Relaxed point defects in Li2GaAlIn4Te4Sb4 (P-42m)

Each is one defect in a periodic cell, named by the atoms that it adds and removes. Nearby atoms may have rearranged, and its site needn't be the most stable one. Unless it was free, the lattice is the bulk crystal's, which may come from another functional.

One In vacancy (Al4Ga4In15Li8Sb16Te16), relaxed in r2SCAN+rVV10:
63
Lattice="12.6504 0 0 0 12.6504 0 12.6504 12.6504 12.826" pbc="T T T"
Li 6.263 6.293 0.037
Li 3.122 9.421 0.036
Li 9.528 9.555 0.036
Li 6.387 12.683 0.037
Li 0.199 0.134 0.088
Li 3.038 2.97 0.075
Li 9.612 3.356 0.075
Li 12.451 6.191 0.088
Te 7.898 7.924 1.514
Te 4.752 11.051 1.514
Te 7.988 1.672 1.572
Te 4.662 4.654 1.572
Te 14.141 7.826 1.577
Te 11.16 11.15 1.577
Te 11.223 4.568 1.958
Te 14.078 14.407 1.958
In 9.506 6.311 3.173
In 6.325 9.488 3.24
In 3.144 12.664 3.173
In 15.6 6.11 3.277
In 12.65 9.488 3.298
In 9.701 12.865 3.277
In 6.325 15.813 3.289
Sb 11.441 14.597 4.78
Sb 13.86 17.029 4.78
Sb 17.318 7.819 4.857
Sb 11.039 7.888 4.95
Sb 14.262 11.088 4.95
Sb 7.983 11.157 4.857
Sb 17.393 14.184 4.941
Sb 7.908 17.442 4.941
Ga 12.678 12.76 6.335
Al 15.72 15.774 6.342
Al 9.581 15.852 6.342
Ga 12.623 18.866 6.335
Ga 18.927 6.326 6.384
Al 15.813 9.442 6.389
Al 9.488 9.534 6.389
Ga 6.374 12.649 6.384
Sb 14.207 7.828 7.822
Sb 7.867 7.93 7.841
Sb 17.433 11.045 7.841
Sb 11.094 11.148 7.822
Sb 7.971 14.241 7.823
Sb 17.33 17.385 7.823
Sb 14.249 14.204 7.935
Sb 11.051 17.422 7.935
In 12.65 9.488 9.498
In 18.976 15.813 9.498
In 18.976 9.488 9.588
In 15.858 12.604 9.572
In 9.534 12.694 9.581
In 12.65 15.813 9.598
In 15.767 18.932 9.581
In 9.443 19.022 9.572
Te 17.434 14.219 11.245
Te 20.517 17.407 11.245
Te 17.37 20.537 11.25
Te 23.707 20.597 11.246
Te 14.244 23.679 11.246
Te 20.582 23.739 11.25
Te 23.735 14.249 11.333
Te 14.216 17.377 11.333
